Relaxed structures from a DFT study of N on O's site in amorphous Ga2O3

They can include metastable forms and reference structures, such as a clean host or a free molecule. Learned potentials proposed many of the starting structures, and made any amorphous part.

A periodic cell (72 Ga and 108 O atoms), relaxed in HSE06:
180
Lattice="12.8044 0 0 0 12.8044 0 0 0 12.8044" pbc="T T T"
O 12.606 6.207 0.02
Ga 3.583 10.414 0.048
Ga 2.726 7.469 0.072
O 8.387 9.133 0.117
Ga 7.791 2.23 0.221
Ga 0.617 4.535 0.21
O 6.115 1.442 0.274
O 4.401 6.439 0.35
O 0.093 11.371 0.415
Ga 9.948 8.257 0.614
O 5.254 11.098 0.561
O 10.169 11.628 0.693
Ga 1.736 12.556 0.742
O 3.765 8.758 0.944
O 11.694 8.797 0.88
O 3.494 2.535 0.967
Ga 8.461 10.935 1.058
Ga 7.194 5.087 1.18
O 1.712 6.945 1.519
O 2.445 10.989 1.521
Ga 5.191 2.355 1.628
Ga 12.616 7.278 1.607
O 6.806 6.796 1.747
O 8.905 4.564 1.818
Ga 5.053 7.606 1.764
Ga 11.646 11.345 1.776
O 8.33 1.863 1.946
O 0.959 4.015 1.921
O 5.809 4.104 2.025
O 7.178 11.938 2.065
O 9.443 7.4 2.161
O 1.861 0.937 2.304
Ga 2.254 2.773 2.442
Ga 5.72 10.876 2.36
O 11.754 5.857 2.547
O 12.161 0.12 2.584
O 6.032 9.064 2.566
O 8.75 9.867 2.609
Ga 7.778 8.239 2.668
Ga 9.948 5.783 2.795
O 5.589 1.238 2.991
Ga 7.497 0.648 3.211
Ga 8.924 3.209 3.158
Ga 1.999 7.523 3.247
O 0.297 8.292 3.192
Ga 2.818 10.637 3.245
O 11.301 10.339 3.316
Ga 4.72 4.799 3.388
O 4.388 6.68 3.366
O 3.459 3.551 3.545
O 4.426 11.528 3.498
Ga 10.784 0.776 3.576
O 10.646 2.59 3.563
Ga 0.172 4.76 3.566
O 9.307 12.562 3.681
Ga 0.857 0.416 3.787
O 3.1 8.882 3.797
Ga 9.623 10.749 4.097
O 1.463 6.026 4.206
O 1.515 11.471 4.224
O 0.677 3.007 4.257
O 9.045 5.046 4.252
O 7.941 2.244 4.428
O 7.635 7.621 4.446
Ga 4.947 0.311 4.496
Ga 12.227 9.216 4.535
O 6.707 12.59 4.73
O 6.043 4.58 4.76
Ga 4.414 8.014 4.92
O 11.701 4.746 4.995
O 11.968 0.795 5.077
O 2.065 0.967 5.131
Ga 7.151 5.997 5.172
Ga 11.763 2.843 5.251
O 8.294 10.257 5.332
O 4.91 1.898 5.621
O 5.41 9.474 5.593
O 10.978 8.308 5.731
Ga 7.148 8.855 5.763
O 10.856 11.064 5.754
Ga 1.648 2.598 5.886
Ga 9.974 4.876 5.888
Ga 2.242 11.905 5.915
Ga 1.801 6.108 6.006
O 5.622 6.918 6.011
O 0.457 9.572 5.955
Ga 8.687 1.938 6.066
Ga 5.964 3.286 6.051
Ga 7.582 11.792 6.077
O 2.303 4.375 6.234
O 3.055 7.519 6.199
O 4.117 12.35 6.153
O 10.127 3.027 6.305
O 8.255 5.588 6.574
Ga 11.889 12.367 6.562
O 8.787 0.232 6.679
O 2.891 10.294 6.681
O 0.015 2.694 6.873
Ga 1.746 8.836 6.976
O 7.382 2.729 7.11
O 0.717 7.059 7.135
Ga 11.704 7.196 7.074
Ga 10.801 9.774 7.116
O 0.867 12.29 7.087
Ga 4.276 1.089 7.154
Ga 4.687 10.453 7.191
O 10.857 5.588 7.374
O 7.793 8.321 7.446
O 6.517 11.186 7.413
O 2.796 2.141 7.503
O 5.023 3.835 7.644
Ga 4.743 7.062 7.678
Ga 3.191 4.194 7.797
O 11.045 0.561 7.944
O 9.334 10.691 8.034
Ga 7.933 6.568 8.097
O 11.996 10.801 8.213
O 4.749 8.775 8.297
Ga 11.923 2.136 8.359
O 3.491 5.938 8.438
O 10.922 8.289 8.35
O 5.453 1.019 8.51
Ga 9.412 12.554 8.488
O 6.213 6.312 8.684
Ga 1.121 11.371 8.724
Ga 6.985 2.018 8.786
Ga 8.077 9.611 8.769
O 1.578 9.46 8.864
O 4.541 11.21 9.01
Ga 10.504 4.963 9.081
O 7.855 0.465 9.23
Ga 5.649 4.653 9.18
Ga 6.255 12.093 9.192
O 2.406 12.706 9.169
Ga 2.171 1.875 9.255
O 2.243 3.864 9.33
O 10.809 3.168 9.407
O 8.782 5.572 9.371
O 0.386 1.716 9.652
O 6.972 3.54 9.828
Ga 5.165 9.572 9.947
O 6.891 10.378 9.9
Ga 11.41 10.92 9.923
O 8.773 8.366 9.998
O 11.492 6.179 10.069
Ga 10.612 7.875 10.189
O 9.98 11.958 10.256
Ga 2.824 5.214 10.448
Ga 2.214 8.754 10.419
O 0.238 11.682 10.441
Ga 3.693 12.556 10.496
O 3.409 1.736 10.65
O 4.698 5.051 10.713
O 5.498 12.585 10.888
Ga 8.01 4.702 10.995
O 2.617 6.981 11.006
O 11.495 9.4 10.952
Ga 0.152 0.6 11.131
O 5.9 8.216 11.102
O 3.683 9.668 11.057
Ga 10.652 2.732 11.381
O 9.723 4.381 11.489
Ga 7.725 8.114 11.493
Ga 5.397 6.505 11.629
O 11.305 1.004 11.714
O 9.017 1.737 11.802
Ga 11.151 5.574 11.836
O 7.276 6.266 11.785
Ga 9.666 12.756 11.921
O 2.133 4.245 11.984
O 10.053 7.144 11.976
Ga 2.695 2.461 12.142
O 12.004 3.824 12.103
O 1.433 8.904 12.101
O 2.912 12.022 12.105
O 1.256 1.256 12.449
Ga 12.676 9.739 12.373
O 7.968 11.988 12.362
Ga 6.205 12.462 12.549
O 7.235 3.912 12.565

A periodic cell (72 Ga, 1 N and 107 O atoms, net moment 1 μB), relaxed in r2SCAN:
180
Lattice="12.8044 0 0 0 12.8044 0 0 0 12.8044" pbc="T T T"
O 12.609 6.22 0.039
Ga 2.736 7.455 0.067
O 8.388 9.14 0.125
Ga 3.565 10.405 0.054
Ga 7.778 2.214 0.213
Ga 0.63 4.544 0.216
O 6.093 1.439 0.276
O 4.415 6.435 0.346
O 0.086 11.402 0.391
Ga 9.96 8.276 0.625
O 5.238 11.082 0.573
O 10.162 11.624 0.692
Ga 1.734 12.563 0.743
O 11.71 8.817 0.876
O 3.486 2.549 0.973
O 3.751 8.752 0.965
Ga 8.449 10.935 1.059
Ga 7.193 5.099 1.152
O 1.734 6.904 1.511
O 2.417 10.979 1.521
Ga 5.186 2.369 1.63
Ga 12.639 7.297 1.615
O 8.912 4.574 1.788
O 6.805 6.799 1.77
Ga 5.057 7.611 1.764
Ga 11.647 11.343 1.764
O 8.331 1.856 1.938
O 0.96 4.015 1.927
O 5.807 4.119 2.021
O 7.157 11.947 2.059
O 9.452 7.423 2.177
O 1.872 0.923 2.313
Ga 5.703 10.878 2.379
Ga 2.246 2.764 2.455
O 12.157 0.13 2.564
O 11.758 5.883 2.557
O 6.02 9.066 2.597
O 8.742 9.881 2.619
Ga 7.78 8.248 2.678
Ga 9.947 5.792 2.783
O 5.582 1.249 2.995
Ga 8.912 3.219 3.14
Ga 7.488 0.651 3.212
Ga 2.068 7.489 3.23
O 0.367 8.318 3.17
Ga 2.792 10.636 3.248
O 11.31 10.336 3.304
Ga 4.703 4.802 3.382
O 4.333 6.684 3.356
O 4.398 11.541 3.507
Ga 10.775 0.784 3.555
O 10.639 2.601 3.554
O 3.46 3.534 3.561
Ga 0.171 4.761 3.559
O 9.296 12.567 3.682
Ga 0.845 0.412 3.787
O 3.101 8.896 3.82
Ga 9.632 10.751 4.101
O 9.025 5.046 4.233
O 1.464 6.022 4.203
O 1.476 11.453 4.237
O 0.687 2.996 4.252
O 7.923 2.257 4.424
Ga 4.927 0.323 4.497
O 7.638 7.625 4.454
Ga 12.249 9.204 4.505
O 6.691 12.588 4.729
O 6.027 4.584 4.751
Ga 4.409 8.039 4.937
O 11.702 4.742 4.984
O 11.973 0.8 5.062
O 2.093 0.959 5.114
Ga 11.768 2.84 5.249
Ga 7.138 6 5.168
O 8.297 10.259 5.335
O 4.895 1.899 5.627
O 10.956 8.287 5.642
O 5.409 9.497 5.603
O 10.855 11.082 5.739
Ga 7.148 8.862 5.767
Ga 1.665 2.591 5.88
Ga 9.955 4.871 5.861
Ga 2.248 11.91 5.913
Ga 5.968 3.284 6.04
Ga 1.796 6.103 6.005
O 5.61 6.926 6.01
O 0.392 9.557 6.004
Ga 8.687 1.937 6.054
Ga 7.574 11.793 6.076
O 2.318 4.372 6.221
O 3.047 7.522 6.215
O 4.128 12.335 6.175
O 10.129 3.026 6.305
O 8.232 5.572 6.577
Ga 11.896 12.378 6.554
O 8.787 0.232 6.671
O 2.873 10.288 6.68
O 0.024 2.693 6.874
Ga 11.683 7.199 6.996
Ga 1.728 8.829 6.987
O 7.385 2.729 7.105
O 0.698 7.037 7.14
Ga 10.833 9.787 7.084
O 0.875 12.322 7.082
Ga 4.277 1.083 7.17
Ga 4.678 10.464 7.199
O 10.834 5.594 7.33
O 7.794 8.32 7.446
O 6.53 11.176 7.429
O 2.794 2.14 7.503
O 5.028 3.836 7.64
Ga 4.737 7.062 7.687
Ga 3.193 4.188 7.795
O 11.045 0.562 7.934
O 9.353 10.697 8.026
Ga 7.943 6.569 8.103
O 12.013 10.828 8.207
O 10.936 8.315 8.283
O 4.742 8.776 8.307
Ga 11.925 2.129 8.361
O 5.454 1.016 8.526
O 3.481 5.936 8.45
Ga 9.411 12.558 8.48
O 6.217 6.317 8.694
Ga 1.124 11.381 8.716
Ga 6.995 2.013 8.782
Ga 8.083 9.624 8.758
O 1.569 9.458 8.868
Ga 10.507 4.926 9.026
O 4.544 11.207 9.022
O 7.862 0.463 9.239
Ga 5.66 4.647 9.178
Ga 6.264 12.092 9.209
O 2.416 12.711 9.156
Ga 2.166 1.877 9.26
O 2.226 3.864 9.325
O 10.774 3.132 9.403
O 8.787 5.547 9.374
O 0.379 1.718 9.666
O 6.978 3.528 9.83
O 6.912 10.385 9.916
Ga 11.413 10.949 9.915
O 8.791 8.361 9.973
Ga 5.192 9.564 9.959
N 11.428 6.173 10.099
Ga 10.637 7.924 10.144
O 9.972 11.966 10.253
Ga 2.834 5.218 10.433
Ga 2.231 8.762 10.417
O 0.252 11.683 10.448
Ga 3.698 12.553 10.494
O 3.417 1.741 10.648
O 4.708 5.039 10.716
O 11.49 9.424 10.944
O 5.5 12.582 10.901
Ga 8.013 4.675 11.002
O 2.619 6.983 11
O 5.944 8.206 11.098
O 3.707 9.655 11.069
Ga 0.152 0.599 11.151
Ga 10.651 2.726 11.396
O 9.712 4.364 11.546
Ga 7.783 8.076 11.501
Ga 5.411 6.503 11.622
O 11.302 0.996 11.736
O 9 1.732 11.782
O 7.289 6.24 11.819
Ga 11.136 5.564 11.894
Ga 9.656 12.754 11.922
O 2.142 4.262 11.98
O 9.996 7.141 11.993
Ga 2.701 2.473 12.14
O 12.004 3.806 12.147
O 1.449 8.92 12.106
O 2.903 12.018 12.101
Ga 12.688 9.761 12.358
O 7.957 11.988 12.36
O 1.257 1.274 12.46
O 7.204 3.889 12.559
Ga 6.191 12.454 12.572

A periodic cell (72 Ga, 1 N and 107 O atoms, net moment 1 μB), relaxed in HSE06:
180
Lattice="12.8044 0 0 0 12.8044 0 0 0 12.8044" pbc="T T T"
O 12.611 6.196 0.048
Ga 3.583 10.411 0.048
Ga 2.73 7.469 0.07
O 8.396 9.133 0.121
Ga 7.787 2.227 0.218
Ga 0.622 4.524 0.223
O 6.112 1.438 0.275
O 4.409 6.447 0.341
O 0.094 11.377 0.415
Ga 9.953 8.254 0.623
O 5.25 11.098 0.563
O 10.167 11.628 0.691
Ga 1.739 12.554 0.743
O 11.702 8.79 0.875
O 3.496 2.536 0.972
O 3.761 8.758 0.95
Ga 8.46 10.93 1.058
Ga 7.194 5.086 1.174
O 1.725 6.939 1.518
O 2.446 10.989 1.521
Ga 5.194 2.356 1.628
Ga 12.628 7.28 1.617
O 6.806 6.796 1.748
O 8.908 4.567 1.804
Ga 5.055 7.609 1.764
Ga 11.645 11.355 1.773
O 8.328 1.864 1.942
O 0.967 4.012 1.932
O 5.806 4.107 2.024
O 7.177 11.938 2.062
O 9.444 7.406 2.174
O 1.866 0.932 2.308
Ga 5.718 10.878 2.362
Ga 2.258 2.767 2.45
O 12.161 0.127 2.582
O 11.755 5.866 2.557
O 6.032 9.066 2.565
O 8.747 9.869 2.614
Ga 7.776 8.239 2.673
Ga 9.948 5.783 2.788
O 5.588 1.239 2.992
Ga 7.497 0.649 3.208
Ga 8.921 3.212 3.151
Ga 2.022 7.513 3.244
O 0.323 8.302 3.186
Ga 2.815 10.638 3.246
O 11.303 10.342 3.307
Ga 4.713 4.8 3.384
O 4.373 6.682 3.362
O 4.424 11.53 3.5
Ga 10.782 0.781 3.574
O 10.643 2.592 3.56
O 3.459 3.547 3.553
Ga 0.174 4.757 3.566
O 9.307 12.564 3.677
Ga 0.856 0.418 3.789
O 3.103 8.887 3.803
Ga 9.625 10.751 4.094
O 9.038 5.04 4.235
O 1.461 6.026 4.206
O 1.509 11.468 4.228
O 0.679 3.002 4.261
O 7.938 2.246 4.423
Ga 4.946 0.313 4.497
O 7.616 7.622 4.451
Ga 12.233 9.215 4.519
O 6.706 12.589 4.726
O 6.033 4.579 4.756
Ga 4.403 8.02 4.933
O 11.7 4.74 4.986
O 11.97 0.801 5.074
O 2.069 0.968 5.13
Ga 7.121 6.005 5.18
Ga 11.762 2.843 5.252
O 8.296 10.262 5.333
O 4.908 1.896 5.623
O 5.408 9.471 5.603
O 10.961 8.31 5.678
O 10.857 11.081 5.744
Ga 7.152 8.866 5.765
Ga 1.647 2.598 5.889
Ga 9.96 4.872 5.86
Ga 2.245 11.91 5.914
Ga 1.786 6.11 6.008
O 5.593 6.908 6.015
O 0.421 9.567 5.977
Ga 8.681 1.943 6.06
Ga 5.957 3.288 6.05
Ga 7.58 11.797 6.077
O 2.295 4.379 6.239
O 3.032 7.527 6.202
O 4.118 12.348 6.156
O 10.121 3.03 6.301
O 8.234 5.58 6.566
Ga 11.895 12.376 6.558
O 8.783 0.239 6.675
O 2.883 10.295 6.682
O 0.012 2.694 6.878
Ga 11.68 7.211 7.023
Ga 1.733 8.839 6.979
O 7.376 2.73 7.106
O 0.693 7.052 7.135
Ga 10.816 9.795 7.097
O 0.871 12.301 7.084
Ga 4.272 1.088 7.155
Ga 4.681 10.454 7.197
O 10.829 5.605 7.33
O 7.79 8.317 7.447
O 6.511 11.191 7.41
O 2.795 2.146 7.504
O 5.02 3.84 7.645
Ga 4.743 7.061 7.691
Ga 3.188 4.2 7.798
O 11.043 0.56 7.938
O 9.335 10.701 8.023
Ga 7.939 6.56 8.094
O 12.003 10.824 8.213
O 10.929 8.324 8.303
O 4.747 8.774 8.303
Ga 11.925 2.124 8.364
O 3.486 5.943 8.443
O 5.447 1.019 8.513
Ga 9.407 12.559 8.482
O 6.218 6.31 8.687
Ga 1.124 11.379 8.72
Ga 6.982 2.016 8.782
Ga 8.088 9.614 8.763
O 1.575 9.463 8.867
Ga 10.504 4.928 9.023
O 4.541 11.205 9.017
O 7.852 0.466 9.226
Ga 5.652 4.65 9.181
Ga 6.255 12.093 9.191
O 2.414 12.711 9.161
Ga 2.175 1.878 9.257
O 2.243 3.868 9.334
O 10.787 3.14 9.4
O 8.788 5.55 9.363
O 0.389 1.723 9.659
O 6.972 3.535 9.827
O 6.9 10.384 9.891
Ga 11.417 10.951 9.921
O 8.793 8.374 9.99
Ga 5.183 9.568 9.952
N 11.432 6.176 10.095
Ga 10.636 7.929 10.162
O 9.973 11.966 10.251
Ga 2.223 8.759 10.418
O 0.248 11.695 10.442
Ga 2.83 5.214 10.453
Ga 3.696 12.555 10.493
O 3.41 1.736 10.653
O 4.703 5.056 10.713
O 5.5 12.584 10.888
Ga 8.016 4.688 10.996
O 2.602 6.978 11.006
O 11.494 9.431 10.953
Ga 0.155 0.608 11.14
O 5.935 8.214 11.096
O 3.7 9.649 11.064
Ga 10.648 2.726 11.39
O 9.716 4.365 11.524
Ga 7.766 8.089 11.497
Ga 5.412 6.511 11.625
O 11.304 0.997 11.715
O 9.012 1.73 11.801
O 7.284 6.252 11.786
Ga 11.145 5.556 11.888
Ga 9.66 12.753 11.92
O 2.132 4.242 11.986
O 10.016 7.133 11.989
Ga 2.701 2.461 12.146
O 1.438 8.912 12.098
O 2.908 12.014 12.098
O 11.994 3.799 12.154
Ga 12.681 9.744 12.376
O 7.966 11.981 12.36
O 1.262 1.258 12.457
O 7.222 3.904 12.563
Ga 6.205 12.459 12.55

A periodic cell (72 Ga, 1 N and 107 O atoms, charge -1), relaxed in r2SCAN:
180
Lattice="12.8044 0 0 0 12.8044 0 0 0 12.8044" pbc="T T T"
Ga 3.566 10.376 0.04
O 12.549 6.222 0.076
Ga 2.756 7.461 0.06
Ga 7.784 2.171 0.214
Ga 0.59 4.559 0.197
O 8.398 9.145 0.193
O 6.093 1.405 0.287
O 4.447 6.473 0.317
O 0.092 11.398 0.394
O 5.237 11.065 0.564
Ga 9.973 8.292 0.727
O 10.165 11.631 0.701
Ga 1.743 12.553 0.712
O 3.49 2.55 0.948
O 11.734 8.827 0.896
O 3.74 8.753 1.012
Ga 7.197 5.121 1.085
Ga 8.452 10.927 1.065
O 1.745 6.888 1.489
O 2.436 10.992 1.509
Ga 5.193 2.38 1.609
Ga 12.648 7.284 1.629
O 8.892 4.599 1.794
O 6.819 6.804 1.81
Ga 5.081 7.619 1.761
Ga 11.652 11.346 1.766
O 8.343 1.852 1.943
O 0.942 4.017 1.912
O 5.797 4.141 1.987
O 7.152 11.955 2.048
O 1.87 0.929 2.287
O 9.482 7.474 2.307
Ga 2.242 2.775 2.416
Ga 5.702 10.883 2.372
O 12.149 0.144 2.56
O 11.754 5.895 2.6
O 6.02 9.076 2.618
Ga 7.782 8.267 2.722
O 8.734 9.912 2.662
Ga 9.938 5.798 2.799
O 5.578 1.269 2.99
Ga 8.893 3.24 3.139
Ga 7.485 0.655 3.207
Ga 2.123 7.466 3.202
O 0.415 8.319 3.161
Ga 2.794 10.635 3.236
O 4.303 6.688 3.336
O 11.321 10.344 3.31
Ga 4.695 4.803 3.352
Ga 10.763 0.809 3.543
O 10.628 2.625 3.546
O 3.446 3.541 3.535
O 4.397 11.547 3.497
Ga 0.163 4.763 3.565
O 9.295 12.58 3.687
Ga 0.844 0.424 3.763
O 3.104 8.905 3.831
Ga 9.642 10.767 4.127
O 0.667 3.006 4.249
O 9.019 5.04 4.245
O 1.479 6.015 4.182
O 1.476 11.459 4.218
O 7.912 2.263 4.42
Ga 4.919 0.332 4.485
O 7.615 7.636 4.495
Ga 12.268 9.186 4.481
O 6.007 4.58 4.731
O 6.682 12.59 4.714
O 11.699 4.757 5.017
Ga 4.407 8.055 4.95
O 11.958 0.828 5.052
O 2.075 0.97 5.095
Ga 7.103 6.002 5.17
Ga 11.752 2.857 5.252
O 8.296 10.265 5.362
O 4.885 1.904 5.62
O 10.964 8.288 5.585
O 5.416 9.49 5.636
O 10.85 11.132 5.741
Ga 7.162 8.869 5.824
Ga 1.644 2.596 5.874
Ga 9.924 4.865 5.886
Ga 2.234 11.915 5.899
Ga 5.952 3.293 6.036
Ga 1.798 6.11 5.985
O 5.569 6.903 6.009
O 0.354 9.597 6.016
Ga 8.671 1.935 6.052
Ga 7.551 11.8 6.075
O 2.305 4.375 6.213
O 3.034 7.539 6.213
O 4.1 12.345 6.152
O 10.114 3.019 6.303
O 8.169 5.526 6.578
Ga 11.889 12.436 6.551
O 8.775 0.229 6.665
O 2.859 10.292 6.681
O 0.01 2.696 6.875
Ga 11.664 7.186 6.954
Ga 1.698 8.837 6.983
O 7.358 2.712 7.101
O 0.682 7.058 7.078
Ga 10.902 9.816 7.051
O 0.868 12.342 7.067
Ga 4.261 1.082 7.157
Ga 4.659 10.451 7.228
O 10.745 5.644 7.344
O 6.463 11.229 7.403
O 2.779 2.141 7.487
O 7.801 8.289 7.495
O 5.004 3.84 7.633
Ga 4.71 7.048 7.69
Ga 3.17 4.191 7.791
O 11.027 0.596 7.937
O 9.37 10.689 8.015
Ga 7.92 6.512 8.117
O 10.98 8.357 8.217
O 12.025 10.866 8.221
O 4.743 8.758 8.323
Ga 11.894 2.181 8.374
O 3.426 5.946 8.439
O 5.428 1 8.521
Ga 9.413 12.544 8.474
O 6.181 6.288 8.686
Ga 1.115 11.398 8.709
Ga 6.975 1.986 8.774
Ga 8.194 9.565 8.826
O 1.575 9.47 8.873
Ga 10.56 5.046 9.122
O 4.54 11.168 9.067
O 2.431 12.709 9.123
O 7.858 0.447 9.224
Ga 2.162 1.866 9.248
Ga 5.64 4.618 9.188
Ga 6.27 12.068 9.193
O 2.235 3.846 9.331
O 10.762 3.188 9.413
O 8.729 5.485 9.393
O 0.373 1.713 9.646
O 6.925 3.475 9.845
O 6.956 10.384 9.868
Ga 11.425 10.938 9.932
Ga 10.784 7.87 10.049
O 8.918 8.336 10.015
Ga 5.276 9.507 9.977
N 11.599 6.217 10.095
O 9.977 11.954 10.253
Ga 2.799 5.229 10.427
Ga 2.257 8.762 10.408
O 0.26 11.698 10.452
Ga 3.716 12.533 10.466
O 3.413 1.726 10.639
O 4.686 5.063 10.707
O 11.526 9.406 10.943
O 5.519 12.585 10.889
Ga 8.005 4.597 11.006
O 2.596 6.984 11.004
Ga 0.141 0.616 11.14
O 6.12 8.159 11.058
O 3.793 9.54 11.097
Ga 10.647 2.747 11.392
O 9.687 4.347 11.611
Ga 5.443 6.523 11.59
Ga 7.994 7.92 11.58
O 11.298 1.005 11.738
O 8.992 1.711 11.763
Ga 11.109 5.624 11.808
O 7.281 6.145 11.911
Ga 9.661 12.749 11.918
O 2.131 4.274 11.983
Ga 2.695 2.489 12.118
O 12.01 3.81 12.104
O 1.504 8.975 12.113
O 2.898 11.967 12.053
O 9.848 7.106 12.16
O 1.272 1.263 12.441
Ga 12.705 9.749 12.361
O 7.965 11.977 12.359
O 7.178 3.819 12.562
Ga 6.197 12.431 12.562

A periodic cell (72 Ga, 1 N and 107 O atoms, charge -1), relaxed in HSE06:
180
Lattice="12.8044 0 0 0 12.8044 0 0 0 12.8044" pbc="T T T"
Ga 3.586 10.383 0.035
O 12.546 6.2 0.085
Ga 2.751 7.475 0.062
Ga 7.795 2.182 0.222
Ga 0.581 4.541 0.203
O 8.404 9.14 0.191
O 6.112 1.404 0.288
O 4.44 6.484 0.314
O 0.099 11.374 0.417
O 5.25 11.082 0.553
Ga 9.967 8.276 0.725
O 10.17 11.634 0.701
Ga 1.746 12.543 0.71
O 3.5 2.539 0.945
O 11.726 8.8 0.894
O 3.752 8.76 0.995
Ga 7.198 5.111 1.1
Ga 8.463 10.922 1.064
O 1.737 6.921 1.496
O 2.464 11.002 1.508
Ga 5.201 2.37 1.608
Ga 12.637 7.269 1.631
O 8.887 4.592 1.809
O 6.819 6.802 1.787
Ga 5.078 7.617 1.761
Ga 11.651 11.358 1.774
O 8.342 1.859 1.949
O 0.949 4.014 1.916
O 5.798 4.131 1.987
O 7.173 11.946 2.053
O 1.864 0.938 2.28
O 9.474 7.457 2.3
Ga 2.254 2.778 2.409
Ga 5.718 10.882 2.355
O 12.153 0.141 2.58
O 11.752 5.879 2.601
O 6.032 9.076 2.588
Ga 7.779 8.258 2.715
O 8.741 9.899 2.657
Ga 9.939 5.789 2.803
O 5.585 1.26 2.987
Ga 7.494 0.653 3.204
Ga 8.903 3.234 3.15
Ga 2.078 7.489 3.216
O 0.374 8.303 3.176
Ga 2.819 10.639 3.232
O 4.34 6.687 3.342
O 11.317 10.35 3.312
Ga 4.707 4.803 3.353
O 3.448 3.554 3.523
O 4.423 11.537 3.489
Ga 10.771 0.805 3.563
O 10.632 2.616 3.552
Ga 0.165 4.759 3.572
O 9.306 12.576 3.683
Ga 0.857 0.43 3.763
O 3.107 8.898 3.812
Ga 9.637 10.767 4.119
O 9.034 5.032 4.247
O 1.477 6.019 4.187
O 1.51 11.475 4.208
O 0.659 3.011 4.257
O 7.927 2.252 4.42
Ga 4.938 0.324 4.484
O 7.596 7.632 4.49
Ga 12.256 9.2 4.495
O 6.014 4.577 4.735
O 6.696 12.592 4.713
Ga 4.402 8.036 4.944
O 11.699 4.753 5.02
O 11.952 0.828 5.067
O 2.05 0.979 5.111
Ga 7.088 6.007 5.183
Ga 11.747 2.857 5.255
O 8.295 10.269 5.361
O 4.897 1.904 5.614
O 10.971 8.318 5.627
O 5.415 9.463 5.637
O 10.85 11.128 5.745
Ga 7.166 8.871 5.818
Ga 1.627 2.602 5.884
Ga 9.934 4.868 5.885
Ga 2.233 11.913 5.9
Ga 5.944 3.297 6.043
Ga 1.788 6.117 5.99
O 5.553 6.885 6.013
O 0.397 9.608 5.983
Ga 8.666 1.941 6.059
Ga 7.556 11.803 6.077
O 4.09 12.361 6.129
O 2.282 4.382 6.231
O 3.021 7.544 6.198
O 10.107 3.024 6.301
O 8.176 5.539 6.568
Ga 11.887 12.429 6.557
O 8.769 0.237 6.672
O 2.874 10.3 6.686
O 12.803 2.697 6.88
Ga 11.664 7.202 6.989
Ga 1.708 8.846 6.974
Ga 4.256 1.088 7.141
O 7.35 2.715 7.102
O 0.679 7.074 7.077
Ga 10.866 9.823 7.065
O 0.865 12.32 7.069
Ga 4.664 10.435 7.23
O 10.745 5.655 7.344
O 6.447 11.238 7.388
O 2.78 2.147 7.488
O 7.797 8.288 7.492
O 4.998 3.844 7.636
Ga 4.72 7.047 7.695
Ga 3.167 4.204 7.793
O 11.026 0.592 7.942
O 9.347 10.694 8.014
Ga 7.921 6.508 8.109
O 10.964 8.369 8.24
O 12.012 10.859 8.22
O 4.751 8.756 8.323
Ga 11.893 2.175 8.377
O 3.434 5.953 8.431
O 5.421 1.002 8.506
Ga 9.408 12.548 8.478
O 6.186 6.283 8.68
Ga 1.114 11.393 8.711
Ga 6.961 1.99 8.772
Ga 8.187 9.559 8.828
O 1.583 9.474 8.87
Ga 10.558 5.049 9.12
O 4.538 11.166 9.065
O 2.426 12.708 9.128
O 7.847 0.451 9.213
Ga 2.17 1.867 9.245
Ga 5.634 4.624 9.189
Ga 6.26 12.07 9.18
O 2.255 3.85 9.338
O 10.774 3.193 9.412
O 8.731 5.487 9.382
O 0.382 1.719 9.639
O 6.921 3.483 9.84
O 6.942 10.385 9.849
Ga 11.426 10.938 9.933
O 8.909 8.346 10.025
Ga 5.269 9.508 9.976
N 11.588 6.221 10.094
Ga 10.771 7.873 10.069
O 9.979 11.954 10.25
Ga 2.797 5.224 10.447
Ga 2.248 8.757 10.409
O 0.253 11.706 10.442
Ga 3.712 12.532 10.463
O 3.405 1.72 10.643
O 4.683 5.08 10.703
O 5.517 12.59 10.877
Ga 8.007 4.606 11.001
O 2.583 6.98 11.009
O 11.524 9.413 10.951
Ga 0.144 0.621 11.127
O 6.113 8.164 11.06
O 3.784 9.535 11.092
Ga 10.647 2.746 11.385
O 9.689 4.346 11.592
Ga 5.443 6.529 11.596
Ga 7.984 7.924 11.58
O 11.3 1.004 11.716
O 9.006 1.708 11.784
Ga 11.113 5.618 11.802
O 7.277 6.149 11.889
Ga 9.666 12.747 11.916
O 2.121 4.254 11.988
O 2.903 11.962 12.049
Ga 2.694 2.476 12.123
O 11.999 3.804 12.111
O 1.49 8.964 12.104
O 9.852 7.105 12.15
O 1.276 1.245 12.435
Ga 12.696 9.733 12.375
O 7.974 11.972 12.36
Ga 6.21 12.438 12.54
O 7.194 3.829 12.564
